Relaxed point defects in DyNbO4 (I41/a)

Each is one defect in a periodic cell, named by the atoms that it adds and removes. Nearby atoms may have rearranged, and its site needn't be the most stable one. Unless it was free, the lattice is the bulk crystal's, which may come from another functional.

One interstitial C atom (CDy24Nb24O96, charge -2), loosely relaxed in r2SCAN:
145
Lattice="7.7867 7.7867 5.4826 7.7867 -7.7867 -5.4826 -5.1911 5.1911 -10.9652" pbc="T T T"
Dy 2.617 -1.304 -15.079
O 4.276 0.001 -14.073
O 3.591 -2.592 -13.357
O 1.69 -0.015 -13.335
Dy 5.206 -1.268 -12.328
Nb 2.59 1.3 -12.322
O 6.449 2.321 -11.386
O 3.908 0.378 -11.322
O 1.253 2.216 -11.346
O 9.155 2.889 -10.724
O 6.522 4.987 -10.717
O 3.908 -2.233 -10.612
O 1.305 -0.358 -10.605
O 6.449 -0.341 -10.577
O -1.307 2.933 -10.597
O 3.846 2.984 -10.601
O -3.871 4.845 -10.61
O 1.292 4.816 -10.568
Nb 7.803 3.93 -9.713
Dy 5.192 -3.885 -9.599
Nb 2.607 -1.294 -9.601
Nb 7.795 -1.311 -9.646
Dy -0.034 1.262 -9.605
Dy 5.171 1.365 -9.56
Nb -2.592 3.896 -9.587
Dy 0.022 6.493 -9.569
Dy 5.196 6.527 -9.605
Nb 2.569 3.876 -9.524
O 7.333 1.904 -9.004
O 6.869 -2.603 -8.613
O 3.516 0.022 -8.602
O 1.535 2.576 -8.585
O -1.62 5.195 -8.589
O 8.782 5.194 -8.632
O 3.518 5.253 -8.645
O 1.668 7.761 -8.57
O 6.869 7.829 -8.619
O 8.811 -0.197 -8.512
C 6.676 3.011 -8.38
O 6.126 -5.204 -7.852
O 4.25 -2.58 -7.873
O 0.91 -0.016 -7.869
O -1.002 2.579 -7.856
O 0.97 5.166 -7.852
O 4.227 7.842 -7.883
O 6.078 0.014 -7.795
O 9.506 2.526 -7.804
O 4.029 2.646 -7.825
O -0.92 7.831 -7.814
O 6.007 5.453 -7.746
Nb 5.315 3.838 -6.97
Dy 7.796 -3.919 -6.868
Dy 2.546 1.286 -6.85
Nb -0.014 3.872 -6.873
Nb 10.399 3.898 -6.881
Dy 7.81 6.472 -6.885
Nb 5.172 -1.302 -6.81
Dy 7.753 1.312 -6.824
Dy 2.658 6.433 -6.831
Nb 0.023 9.113 -6.78
Nb 5.194 9.088 -6.846
O 3.821 -0.372 -5.874
O 11.69 2.96 -5.857
O 9.087 4.81 -5.872
O -1.29 4.85 -5.861
O 6.497 8.11 -5.87
O 3.9 10.033 -5.85
O 6.478 -2.302 -5.847
O 9.054 -0.369 -5.845
O 1.248 2.913 -5.845
O 3.939 4.822 -5.837
O 1.259 8.048 -5.786
O 6.329 2.824 -5.633
O 6.525 -4.862 -5.113
O 9.048 -2.968 -5.103
O 3.887 -2.902 -5.125
O 1.241 0.322 -5.12
O 6.442 0.262 -5.098
O 11.667 0.365 -5.124
O -1.333 2.241 -5.114
O 9.06 2.227 -5.09
O 1.307 5.486 -5.132
O 6.582 5.529 -5.094
O 3.891 7.458 -5.145
O 3.775 2.143 -5.036
Nb 5.206 -3.88 -4.167
Nb 5.187 6.442 -4.194
Nb 10.384 -3.876 -4.119
Dy 2.592 -1.275 -4.108
Dy 7.777 -1.314 -4.109
Nb -0.027 1.3 -4.113
Nb 5.203 1.33 -4.116
Nb 10.384 1.304 -4.101
Dy 2.631 3.891 -4.147
Dy 7.779 3.869 -4.095
Dy 2.539 9.075 -4.12
O 11.279 -2.529 -3.152
O 6.127 -2.603 -3.116
O 4.267 -0.003 -3.113
O 9.418 0 -3.125
O 0.944 2.579 -3.12
O 11.321 2.63 -3.124
O 4.286 5.176 -3.126
O 9.444 5.184 -3.133
O 6.107 7.737 -3.146
O 4.231 10.377 -3.133
O 6.173 2.537 -3.003
O 3.521 -2.572 -2.362
O 8.717 -2.587 -2.359
O 1.661 0.007 -2.379
O 12.005 0.044 -2.423
O 3.556 2.608 -2.351
O 8.75 2.612 -2.362
O 3.534 7.792 -2.372
O 6.86 -0.043 -2.338
O 1.713 5.074 -2.336
O 6.869 5.134 -2.338
Dy 5.191 -1.3 -1.368
Dy 10.355 -1.249 -1.377
Nb 2.617 1.292 -1.375
Nb 7.765 1.318 -1.382
Nb 12.955 1.289 -1.351
Dy 10.378 3.924 -1.381
Nb 2.552 6.492 -1.408
Nb 7.766 6.479 -1.363
Dy 5.156 9.067 -1.391
Dy 5.186 3.901 -1.348
O 3.916 0.354 -0.361
O 9.099 0.417 -0.403
O 14.311 0.356 -0.407
O 1.322 2.244 -0.373
O 11.705 2.34 -0.376
O 3.873 5.557 -0.392
O 9.096 5.561 -0.385
O 6.438 7.427 -0.395
O 6.499 2.253 -0.32
O 3.923 2.958 0.398
O 9.095 2.994 0.377
O 6.484 4.849 0.375
Dy 5.169 6.491 1.35
Nb 7.775 3.888 1.393
O 8.71 5.229 2.349
O 6.828 7.762 2.354
O 6.122 5.154 3.075
Dy 7.79 6.473 4.098

One interstitial C atom (CDy24Nb24O96, charge -1, atomic moments summing to 0.7 μB), relaxed in r2SCAN:
145
Lattice="7.7867 7.7867 5.4826 7.7867 -7.7867 -5.4826 -5.1911 5.1911 -10.9652" pbc="T T T"
Dy 2.617 -1.292 -15.062
O 4.252 0.001 -14.057
O 3.563 -2.596 -13.333
O 1.655 -0.014 -13.329
Dy 5.197 -1.288 -12.326
Nb 2.58 1.29 -12.328
O 6.484 2.307 -11.378
O 3.888 0.354 -11.316
O 1.274 2.224 -11.331
O 9.189 2.846 -10.729
O 6.469 4.98 -10.731
O 3.902 -2.242 -10.593
O 1.289 -0.365 -10.593
O 6.445 -0.333 -10.568
O -1.286 2.935 -10.582
O 3.878 2.96 -10.592
O -3.9 4.842 -10.595
O 1.265 4.814 -10.575
Nb 7.88 4.016 -9.836
Dy 5.196 -3.886 -9.582
Nb 2.596 -1.3 -9.597
Nb 7.781 -1.296 -9.618
Dy -0.012 1.276 -9.584
Dy 5.131 1.302 -9.594
Nb -2.597 3.889 -9.598
Nb 2.571 3.884 -9.568
Dy 0.004 6.483 -9.569
Dy 5.169 6.508 -9.566
O 7.213 2.131 -8.905
O 6.856 -2.592 -8.59
O 3.529 0.004 -8.59
O 1.613 2.575 -8.582
O -1.652 5.195 -8.593
O 3.482 5.239 -8.634
O 8.771 5.209 -8.629
O 1.634 7.767 -8.568
O 6.84 7.813 -8.597
O 8.78 -0.109 -8.533
C 6.663 3.28 -8.408
O 0.939 -0.012 -7.854
O 4.186 7.863 -7.878
O 6.138 -5.209 -7.831
O 4.253 -2.59 -7.849
O 6.107 0.018 -7.806
O 9.497 2.527 -7.798
O -0.959 2.581 -7.835
O 4.168 2.6 -7.806
O 0.936 5.173 -7.837
O -0.946 7.822 -7.822
O 5.901 5.506 -7.623
Nb 10.398 3.882 -6.853
Dy 7.775 6.458 -6.863
Dy 7.794 -3.908 -6.849
Nb 5.189 -1.302 -6.819
Dy 7.827 1.234 -6.801
Dy 2.583 1.298 -6.841
Nb -0.006 3.878 -6.831
Nb 5.248 3.873 -6.82
Dy 2.62 6.453 -6.829
Nb 0.031 9.097 -6.809
Nb 5.206 9.074 -6.84
O 9.081 4.811 -5.857
O 6.495 -2.276 -5.842
O 9.086 -0.39 -5.837
O 3.875 -0.346 -5.847
O 1.287 2.92 -5.834
O 11.696 2.948 -5.832
O -1.308 4.849 -5.844
O 3.838 4.847 -5.819
O 1.255 8.046 -5.793
O 6.496 8.106 -5.839
O 3.938 10.044 -5.837
O 6.466 2.856 -5.741
O 6.509 -4.863 -5.105
O 9.067 -2.974 -5.094
O 3.899 -2.907 -5.111
O 1.283 0.343 -5.102
O 6.493 0.293 -5.092
O 11.683 0.347 -5.119
O -1.307 2.247 -5.099
O 3.88 2.219 -5.074
O 9.097 2.211 -5.076
O 1.27 5.492 -5.11
O 6.526 5.495 -5.057
O 3.898 7.459 -5.132
Nb 5.193 -3.895 -4.137
Nb 10.39 -3.889 -4.101
Dy 2.6 -1.284 -4.103
Dy 7.786 -1.326 -4.097
Nb -0.006 1.297 -4.098
Nb 5.215 1.298 -4.105
Nb 10.41 1.285 -4.079
Dy 2.612 3.894 -4.12
Dy 7.806 3.865 -4.087
Nb 5.186 6.47 -4.142
Dy 2.575 9.073 -4.116
O 6.135 -2.612 -3.104
O 11.296 -2.542 -3.141
O 4.263 -0.003 -3.107
O 9.421 -0.009 -3.109
O 0.947 2.588 -3.1
O 11.347 2.607 -3.088
O 4.268 5.19 -3.098
O 9.453 5.173 -3.122
O 6.136 7.749 -3.111
O 4.248 10.377 -3.112
O 6.174 2.555 -3.049
O 3.534 -2.585 -2.357
O 8.719 -2.597 -2.355
O 1.666 0.012 -2.372
O 6.846 -0.035 -2.351
O 12.004 0.04 -2.425
O 3.562 2.601 -2.357
O 8.756 2.603 -2.35
O 3.556 7.781 -2.368
O 1.693 5.117 -2.338
O 6.877 5.14 -2.329
Dy 5.187 -1.305 -1.361
Dy 10.355 -1.27 -1.376
Nb 2.611 1.304 -1.364
Nb 7.767 1.307 -1.378
Nb 12.93 1.304 -1.354
Dy 10.377 3.918 -1.36
Nb 2.6 6.474 -1.388
Nb 7.78 6.483 -1.356
Dy 5.182 9.078 -1.37
Dy 5.203 3.888 -1.35
O 3.896 0.342 -0.358
O 14.235 0.303 -0.357
O 9.064 0.379 -0.376
O 1.303 2.24 -0.363
O 11.693 2.329 -0.355
O 3.902 5.536 -0.372
O 9.115 5.57 -0.378
O 6.469 7.434 -0.368
O 6.482 2.232 -0.34
O 3.905 2.94 0.388
O 9.083 2.978 0.389
O 6.503 4.835 0.378
Nb 7.781 3.887 1.418
Dy 5.194 6.484 1.361
O 8.721 5.241 2.356
O 6.842 7.77 2.378
O 6.141 5.158 3.072
Dy 7.812 6.47 4.096

One interstitial C atom (CDy24Nb24O96, charge +1, atomic moments summing to 0.8 μB), loosely relaxed in r2SCAN:
145
Lattice="7.7867 7.7867 5.4826 7.7867 -7.7867 -5.4826 -5.1911 5.1911 -10.9652" pbc="T T T"
Dy 2.641 -1.044 -15.307
O 4.273 0.1 -14.135
O 3.361 -2.207 -13.508
O 1.609 0.052 -13.412
Dy 5.18 -1.279 -12.355
Nb 2.57 1.305 -12.36
O 3.899 0.361 -11.39
O 1.297 2.264 -11.34
O 6.565 2.337 -11.231
O 3.837 -2.31 -10.651
O 1.309 -0.305 -10.619
O 6.467 -0.3 -10.644
O -1.288 2.934 -10.611
O 3.922 2.95 -10.562
O -3.927 4.92 -10.636
O 1.281 4.855 -10.593
O 6.488 4.859 -10.612
O 9.124 3.029 -10.455
Nb 7.783 -1.288 -9.675
Nb -2.628 3.9 -9.675
Dy 5.241 -3.886 -9.601
Nb 2.537 -1.37 -9.628
Dy 5.126 1.25 -9.597
Dy 0.024 1.323 -9.588
Nb 7.659 3.816 -9.585
Nb 2.609 3.927 -9.603
Dy -0.023 6.486 -9.581
Dy 5.197 6.483 -9.574
O 6.873 -2.575 -8.639
O 3.502 -0.065 -8.635
O 8.721 -0.078 -8.586
O 6.833 2.477 -8.607
O 1.718 2.589 -8.622
O -1.748 5.199 -8.609
O 9.001 5.177 -8.632
O 6.859 7.708 -8.6
O 1.649 7.786 -8.552
O 3.601 5.165 -8.542
O 6.167 -5.16 -7.887
O 4.246 -2.652 -7.872
O 6.067 -0.019 -7.872
C 10.109 4.814 -7.922
O 6.338 5.057 -7.926
O 0.941 5.186 -7.87
O 0.933 0.028 -7.835
O 4.307 2.547 -7.794
O -0.888 2.602 -7.842
O -0.948 7.778 -7.84
O 4.271 7.759 -7.806
O 9.365 2.312 -7.668
Dy 7.793 -3.809 -6.912
Nb 5.126 -1.317 -6.864
Dy 2.608 1.288 -6.852
Dy 7.683 1.17 -6.821
Nb 0.029 3.895 -6.821
Nb 5.231 3.884 -6.836
Dy 2.604 6.485 -6.841
Dy 7.786 6.51 -6.773
Nb -0.025 9.072 -6.818
Nb 5.169 9.09 -6.805
Nb 10.19 3.488 -6.394
O 6.508 -2.16 -5.904
O 3.832 -0.384 -5.851
O 1.379 2.966 -5.882
O 3.924 4.845 -5.853
O 9.068 -0.359 -5.832
O 11.879 2.892 -5.794
O 6.531 2.95 -5.841
O -1.277 4.898 -5.85
O 6.505 8.143 -5.848
O 1.284 8.16 -5.804
O 3.896 10.085 -5.799
O 8.956 4.877 -5.635
O 6.455 -4.711 -5.184
O 3.887 -2.95 -5.107
O 9.039 -2.923 -5.103
O 1.287 0.337 -5.12
O 11.67 0.303 -5.102
O 3.917 2.231 -5.09
O -1.195 2.271 -5.135
O 1.323 5.53 -5.14
O 6.429 5.556 -5.116
O 3.875 7.468 -5.091
O 6.438 0.365 -5.045
O 9.142 2.244 -5.003
Nb 10.424 -3.821 -4.167
Nb 5.155 -3.897 -4.07
Dy 2.562 -1.323 -4.099
Dy 7.745 -1.294 -4.097
Nb 0.023 1.282 -4.079
Dy 2.628 3.898 -4.119
Nb 5.167 6.513 -4.081
Nb 10.453 1.205 -3.989
Nb 5.156 1.3 -4.015
Dy 7.733 3.918 -4.023
Dy 2.584 9.103 -4.029
O 6.108 -2.563 -3.117
O 4.157 -0.013 -3.057
O 9.373 -0.021 -3.051
O 0.974 2.621 -3.144
O 6.13 2.609 -3.052
O 11.357 2.591 -3.073
O 4.246 5.195 -3.079
O 6.154 7.816 -3.122
O 4.26 10.438 -3.108
O 11.33 -2.585 -3.048
O 9.402 5.215 -3.007
O 3.543 -2.652 -2.385
O 1.577 0.013 -2.406
O 6.775 0.029 -2.358
O 11.934 0.05 -2.422
O 3.584 2.572 -2.395
O 1.697 5.178 -2.357
O 3.577 7.779 -2.35
O 8.69 -2.542 -2.341
O 8.727 2.589 -2.308
O 6.814 5.216 -2.338
Dy 5.177 -1.309 -1.362
Nb 2.613 1.272 -1.425
Nb 12.958 1.34 -1.431
Nb 7.805 6.498 -1.35
Dy 5.266 9.08 -1.376
Dy 10.352 -1.306 -1.345
Nb 7.762 1.288 -1.333
Dy 5.188 3.901 -1.335
Dy 10.37 3.885 -1.337
Nb 2.596 6.496 -1.348
O 1.341 2.333 -0.48
O 3.864 0.332 -0.358
O 14.248 0.434 -0.406
O 11.679 2.236 -0.37
O 6.478 7.417 -0.354
O 9.051 0.324 -0.319
O 6.497 2.26 -0.317
O 3.846 5.504 -0.303
O 9.047 5.507 -0.31
O 3.916 2.935 0.365
O 9.111 2.929 0.422
O 6.453 4.826 0.427
Nb 7.784 3.88 1.387
Dy 5.2 6.472 1.401
O 8.706 5.172 2.426
O 6.779 7.802 2.395
O 6.109 5.211 3.198
Dy 7.756 6.514 4.145

One interstitial P atom (Dy10Nb10O40P, charge -3), loosely relaxed in r2SCAN:
61
Lattice="7.7867 2.5956 -5.4826 -2.5956 7.7867 -5.4826 7.7867 2.5956 5.4826" pbc="T T T"
O 6.317 10.208 -8.011
O 4.15 7.779 -7.883
Dy 7.708 6.416 -6.85
Nb 5.098 9.183 -6.892
O 8.925 9.793 -6.1
O 1.244 8.271 -6.029
O 6.224 7.901 -5.911
O 3.914 5.056 -5.768
O 6.141 10.415 -5.492
O 6.508 5.42 -5.081
O -1.288 7.28 -5.124
O 8.959 7.374 -5.145
O 3.67 7.476 -5.074
O 11.575 10.788 -5.122
Nb 5.121 6.521 -4.306
Dy 7.875 3.832 -4.179
Nb 10.335 6.51 -4.16
Dy 7.736 9.062 -4.182
Dy 2.723 3.968 -4.105
Dy 2.546 9.152 -4.109
Nb -0.053 6.42 -4.04
Nb 10.492 11.613 -3.847
O 9.556 5.078 -3.203
O 6.042 7.744 -3.221
O 0.984 7.793 -3.232
O -0.991 5.043 -3.13
O 11.193 7.761 -3.067
O 9.556 10.021 -3.138
O 4.267 5.396 -3.012
O 6.44 2.532 -2.895
O 1.599 5.178 -2.483
O 8.601 7.705 -2.405
O 6.717 10.248 -2.416
O 6.998 5.092 -2.331
O 13.753 7.812 -2.257
O 3.457 7.887 -2.335
O 3.624 2.91 -2.145
O 12.124 5.095 -2.063
Nb 2.578 1.352 -1.652
Dy 10.343 3.788 -1.467
Nb 2.609 6.451 -1.476
Dy 5.181 9.005 -1.415
Dy 5.277 3.991 -1.3
Nb 7.759 6.459 -1.29
Dy 10.285 9.059 -1.335
Nb 13.058 6.428 -1.089
O 14.749 5.683 -0.634
O 1.414 2.24 -0.41
O 6.268 2.16 -0.45
O 9.19 5.574 -0.447
O 6.297 7.294 -0.394
O 3.818 5.544 -0.304
O 8.942 8.084 0.3
O 6.645 4.822 0.444
O 4.062 3.127 0.559
O 12.612 5.595 0.718
P 10.692 3.98 1.204
Nb 7.985 3.803 1.383
Dy 5.133 6.387 1.464
O 6.869 2.55 2.219
O 8.651 5.22 2.499

One interstitial P atom (Dy10Nb10O40P, charge -1), loosely relaxed in r2SCAN:
61
Lattice="7.7867 2.5956 -5.4826 -2.5956 7.7867 -5.4826 7.7867 2.5956 5.4826" pbc="T T T"
P 6.446 9.215 -8.174
O 4.181 7.679 -7.677
Dy 7.799 6.552 -6.865
Nb 5.038 8.91 -6.457
O 9.106 9.994 -5.88
O 1.258 8.038 -5.838
O 6.438 7.891 -5.548
O -1.241 7.722 -5.353
O 6.47 5.464 -5.059
O 9.12 7.445 -5.074
O 3.932 7.552 -5.073
O 6.439 10.563 -5.091
O 11.725 10.826 -5.054
Nb 0.138 6.689 -4.442
Dy 2.603 3.869 -4.096
Dy 7.727 3.894 -4.1
Nb 5.299 6.549 -4.058
Nb 10.364 6.472 -4.052
Dy 7.829 9.054 -4.081
Dy 2.595 9.198 -4.067
Nb 10.333 11.696 -4.105
O -0.638 4.951 -3.344
O 5.994 2.695 -3.163
O 9.439 5.101 -3.15
O 1.107 7.817 -3.22
O 4.201 5.28 -3.13
O 11.39 7.771 -3.099
O 9.482 10.317 -3.121
O 6.154 7.863 -3.01
O 11.975 5.218 -2.375
O 6.757 5.352 -2.385
O 8.783 7.667 -2.384
O 3.571 7.896 -2.352
O 6.884 10.374 -2.423
O 3.537 2.565 -2.329
O 1.759 5.109 -2.3
O 13.92 7.897 -2.334
O 8.359 2.994 -2.089
Dy 10.356 3.808 -1.385
Dy 5.16 3.951 -1.376
Nb 2.651 6.51 -1.422
Nb 12.976 6.542 -1.422
Dy 10.381 9.001 -1.379
Dy 5.173 9.177 -1.378
Nb 2.503 1.302 -1.349
Nb 7.77 6.5 -1.265
O 1.23 2.345 -0.43
O 14.2 5.548 -0.382
O 3.966 5.653 -0.376
O 11.688 7.407 -0.358
O 6.544 7.649 -0.366
O 6.372 2.423 -0.252
O 9.034 5.398 -0.338
O 3.829 2.963 0.347
O 6.504 5.021 0.324
O 9.163 7.983 0.285
O 11.561 4.757 0.387
Nb 7.784 3.936 1.259
Dy 5.214 6.607 1.415
O 6.812 2.752 2.399
O 8.763 5.103 2.36

One interstitial P atom (Dy10Nb10O40P, charge +1), loosely relaxed in r2SCAN:
61
Lattice="7.7867 2.5956 -5.4826 -2.5956 7.7867 -5.4826 7.7867 2.5956 5.4826" pbc="T T T"
P 5.2 9.666 -8.253
O 4.478 7.437 -7.522
Dy 7.856 6.558 -6.969
O 6.929 8.391 -6.083
Nb 5.074 8.654 -6.094
O 1.319 8.058 -5.846
O 9.161 10.22 -5.737
O -1.253 7.696 -5.33
O 6.515 5.796 -5.155
O 1.384 5.536 -5.108
O 9.246 7.644 -5.129
O 6.383 10.688 -5.072
O 11.693 10.739 -5.057
O 3.876 7.366 -4.981
Dy 7.857 4.19 -4.339
Nb -0.074 6.479 -4.33
Nb 10.477 6.531 -4.199
Nb 10.206 11.582 -4.22
Dy 2.591 3.878 -4.097
Dy 7.816 9.12 -4.086
Dy 2.47 8.997 -4.007
Nb 5.224 6.355 -3.904
O -0.673 5.005 -3.318
O 5.996 7.976 -3.259
O 9.43 5.38 -3.179
O 6.244 2.387 -3.112
O 4.298 4.962 -3.067
O 0.68 7.728 -3.125
O 9.535 10.259 -3.091
O 11.445 7.684 -3.043
O 6.69 5.436 -2.491
O 3.682 2.424 -2.42
O 6.835 10.436 -2.421
O 8.358 3.308 -2.32
O 11.978 5.086 -2.348
O 1.81 5.178 -2.285
O 3.508 7.663 -2.299
O 8.653 7.842 -2.34
Nb 12.952 6.478 -1.48
Dy 10.301 3.894 -1.365
Dy 5.138 9.157 -1.373
Nb 2.611 1.265 -1.344
Dy 5.26 3.819 -1.309
Nb 7.783 6.523 -1.338
Dy 10.411 8.978 -1.348
Nb 2.616 6.428 -1.17
O 1.404 2.463 -0.421
O 9.123 5.591 -0.426
O 6.519 7.61 -0.38
O 4.015 5.481 -0.281
O 14.219 5.634 -0.347
O 11.777 7.42 -0.34
O 6.419 2.242 -0.162
O 3.936 2.868 0.334
O 6.591 4.931 0.292
O 11.572 4.871 0.357
Nb 7.727 3.891 1.432
Dy 5.268 6.516 1.431
O 8.803 5.165 2.339
O 6.731 2.597 2.447
O 6.261 5.13 3.041

One interstitial P atom (Dy10Nb10O40P, charge +3), loosely relaxed in r2SCAN:
61
Lattice="7.7867 2.5956 -5.4826 -2.5956 7.7867 -5.4826 7.7867 2.5956 5.4826" pbc="T T T"
O 4.171 7.831 -7.861
O 6.114 10.286 -7.821
Dy 7.798 6.424 -6.825
Nb 5.251 8.998 -6.775
O 9.126 9.76 -6.014
O 6.587 8.08 -5.771
O 1.328 8.007 -5.74
O 4.022 7.408 -5.172
O 1.342 5.435 -5.136
O -1.255 7.527 -5.099
O 6.524 10.671 -5.081
O 6.535 5.547 -5.036
O 11.814 10.911 -4.997
O 9.292 7.408 -4.936
P 10.396 8.582 -4.62
Dy 2.605 3.753 -4.169
Nb 0.001 6.42 -4.226
Dy 2.756 9.076 -4.206
Dy 7.698 3.814 -4.08
Nb 10.416 5.909 -4.088
Nb 5.301 6.536 -4.038
Dy 7.712 9.156 -3.964
Nb 10.403 11.624 -3.963
O 11.282 7.709 -3.503
O 6.011 2.713 -3.1
O 4.104 5.346 -3.068
O 1.1 7.63 -3.12
O 9.32 4.914 -2.987
O -0.918 5.253 -3.042
O 6.192 7.866 -3.026
O 9.256 10.537 -2.822
O 11.831 5.225 -2.588
O 1.608 4.984 -2.483
O 3.654 7.937 -2.49
O 6.736 5.308 -2.386
O 3.459 2.655 -2.332
O 8.794 7.709 -2.322
O 13.772 7.96 -2.293
O 6.771 10.446 -2.299
Nb 2.469 6.553 -1.937
Nb 12.993 6.443 -1.516
Dy 5.163 3.943 -1.402
Nb 2.715 1.227 -1.336
Dy 10.369 3.751 -1.318
Nb 7.789 6.485 -1.317
Dy 10.409 9.039 -1.315
Dy 5.184 9.161 -1.332
O 11.63 7.256 -0.502
O 6.59 2.317 -0.353
O 14.275 5.627 -0.435
O 3.635 5.79 -0.384
O 9.02 5.398 -0.344
O 6.595 7.588 -0.274
O 1.489 2.353 -0.167
O 4.01 2.799 0.247
O 6.389 4.941 0.311
O 11.708 4.616 0.375
Nb 7.739 3.922 1.24
Dy 5.365 6.652 1.402
O 8.591 5.163 2.34
O 6.717 2.787 2.387

One interstitial P atom (Dy10Nb10O40P, charge +5), loosely relaxed in r2SCAN:
61
Lattice="7.7867 2.5956 -5.4826 -2.5956 7.7867 -5.4826 7.7867 2.5956 5.4826" pbc="T T T"
O 6.816 7.868 -8.449
O 4.176 7.931 -7.777
O 6.178 10.32 -7.828
Dy 7.76 6.458 -6.817
Nb 5.24 9.074 -6.751
O 9.386 9.797 -5.983
O 1.389 8.189 -5.922
O 6.444 7.965 -5.683
O 6.391 5.357 -5.105
O 1.283 5.542 -5.129
O 3.904 7.436 -5.126
O -1.202 7.625 -5.107
O 6.557 10.64 -5.116
O 9.284 7.727 -4.89
O 11.475 10.442 -4.884
P 10.38 9.085 -4.805
Dy 2.49 3.781 -4.184
Dy 2.698 9.198 -4.182
Nb -0.05 6.442 -4.148
Nb 5.236 6.535 -4.146
Dy 7.784 3.893 -4.025
Nb 10.396 6.25 -4.046
Dy 7.58 9.008 -3.98
Nb 10.362 11.92 -4.046
O 11.179 8.17 -3.582
O 9.58 9.999 -3.581
O 4.073 5.321 -3.082
O 1.113 7.658 -3.084
O 6.129 2.758 -3.028
O 9.439 5.029 -3.03
O 6.155 7.709 -2.967
O 3.675 2.267 -2.557
O 11.893 5.518 -2.557
O 1.527 4.991 -2.544
O 3.659 7.993 -2.539
O 6.795 5.254 -2.346
O 8.798 7.639 -2.297
O 13.8 7.845 -2.239
O 6.958 10.326 -2.24
Nb 2.595 6.492 -2.098
Dy 10.375 3.809 -1.356
Dy 5.193 3.979 -1.355
Dy 10.381 9.083 -1.378
Nb 2.582 1.319 -1.262
Nb 7.733 6.5 -1.269
Nb 12.99 6.467 -1.263
Dy 5.215 9.119 -1.337
O 3.589 5.777 -0.499
O 11.588 7.383 -0.437
O 6.584 2.38 -0.302
O 8.988 5.408 -0.306
O 1.435 2.531 -0.17
O 14.137 5.257 -0.168
O 6.531 7.611 -0.2
O 3.918 2.987 0.277
O 11.652 4.798 0.276
O 6.418 4.937 0.365
Nb 7.785 3.894 1.256
Dy 5.395 6.567 1.502
O 6.878 2.734 2.449
O 8.689 5.058 2.447

One interstitial P atom (Dy10Nb10O40P, charge -2, atomic moments summing to 1 μB), loosely relaxed in r2SCAN:
61
Lattice="7.7867 2.5956 -5.4826 -2.5956 7.7867 -5.4826 7.7867 2.5956 5.4826" pbc="T T T"
P 6.443 9.163 -8.202
O 4.179 7.648 -7.676
Dy 7.794 6.557 -6.86
Nb 5.051 8.936 -6.451
O 9.1 9.981 -5.88
O 1.28 8.056 -5.842
O 6.449 7.85 -5.542
O -1.239 7.783 -5.365
O 3.922 7.542 -5.063
O 9.122 7.455 -5.073
O 6.441 10.549 -5.1
O 11.705 10.839 -5.055
O 6.464 5.441 -5.047
Nb 0.116 6.658 -4.444
Dy 2.597 3.857 -4.095
Dy 7.738 3.889 -4.101
Nb 10.363 6.476 -4.056
Nb 5.305 6.562 -4.066
Dy 7.819 9.043 -4.085
Dy 2.594 9.192 -4.074
Nb 10.327 11.7 -4.085
O -0.624 4.879 -3.337
O 5.991 2.713 -3.163
O 9.445 5.102 -3.156
O 1.094 7.866 -3.206
O 4.203 5.286 -3.137
O 11.384 7.767 -3.096
O 9.473 10.305 -3.123
O 6.144 7.878 -3.008
O 11.98 5.223 -2.374
O 6.77 5.371 -2.365
O 8.776 7.662 -2.388
O 6.89 10.366 -2.425
O 3.546 2.56 -2.324
O 1.765 5.103 -2.304
O 3.572 7.911 -2.345
O 13.915 7.886 -2.327
O 8.369 2.983 -2.116
Dy 10.361 3.774 -1.418
Dy 5.162 3.969 -1.374
Nb 2.645 6.519 -1.435
Nb 12.973 6.54 -1.415
Dy 10.38 9.009 -1.371
Dy 5.18 9.196 -1.372
Nb 2.503 1.29 -1.337
Nb 7.78 6.514 -1.231
O 1.252 2.38 -0.437
O 14.201 5.548 -0.38
O 3.961 5.672 -0.382
O 11.677 7.399 -0.357
O 6.531 7.671 -0.357
O 9.033 5.367 -0.344
O 6.384 2.478 -0.244
O 6.505 5.052 0.33
O 9.148 7.931 0.268
O 3.842 2.983 0.351
O 11.564 4.746 0.387
Nb 7.773 3.927 1.236
Dy 5.207 6.641 1.439
O 8.761 5.083 2.344
O 6.82 2.752 2.403

One interstitial P atom (Dy10Nb10O40P, atomic moments summing to 0.9 μB), loosely relaxed in r2SCAN:
61
Lattice="7.7867 2.5956 -5.4826 -2.5956 7.7867 -5.4826 7.7867 2.5956 5.4826" pbc="T T T"
P 5.292 9.744 -8.139
O 4.401 7.361 -7.562
Dy 7.857 6.566 -6.946
Nb 4.988 8.441 -6.105
O 6.892 8.393 -6.073
O 1.297 8.062 -5.86
O 9.176 10.223 -5.737
O -1.272 7.692 -5.37
O 6.607 5.71 -5.184
O 9.252 7.653 -5.158
O 1.276 5.5 -5.122
O 11.714 10.724 -5.02
O 6.502 10.81 -5.015
O 3.695 7.316 -4.934
Dy 7.881 4.165 -4.313
Nb -0.16 6.49 -4.302
Nb 10.485 6.507 -4.251
Nb 10.235 11.59 -4.188
Dy 2.62 3.915 -4.095
Dy 7.793 9.126 -4.119
Nb 5.259 6.391 -3.951
Dy 2.482 9.005 -4.021
O -0.741 4.989 -3.3
O 5.91 8.083 -3.343
O 9.48 5.352 -3.203
O 6.308 2.371 -3.099
O 4.35 4.899 -3.129
O 11.408 7.67 -3.082
O 0.613 7.756 -3.133
O 9.525 10.253 -3.094
O 6.716 5.516 -2.494
O 3.727 2.411 -2.429
O 8.59 7.838 -2.359
O 6.824 10.447 -2.429
O 12.006 5.09 -2.335
O 1.797 5.216 -2.317
O 3.474 7.706 -2.268
O 8.273 3.418 -2.153
Nb 12.983 6.474 -1.462
Nb 2.619 1.272 -1.368
Dy 5.334 3.816 -1.351
Dy 5.122 9.151 -1.389
Dy 10.326 3.92 -1.341
Nb 7.781 6.537 -1.281
Dy 10.331 8.931 -1.345
Nb 2.621 6.428 -1.173
O 1.455 2.475 -0.405
O 9.181 5.624 -0.435
O 11.756 7.418 -0.384
O 6.463 7.605 -0.372
O 4.038 5.467 -0.326
O 14.218 5.594 -0.329
O 6.473 2.165 -0.145
O 3.998 2.885 0.311
O 6.64 4.924 0.278
O 11.611 4.879 0.375
Dy 5.254 6.465 1.412
Nb 7.776 3.898 1.452
O 8.826 5.198 2.37
O 6.737 2.629 2.455
O 6.26 5.132 3.034
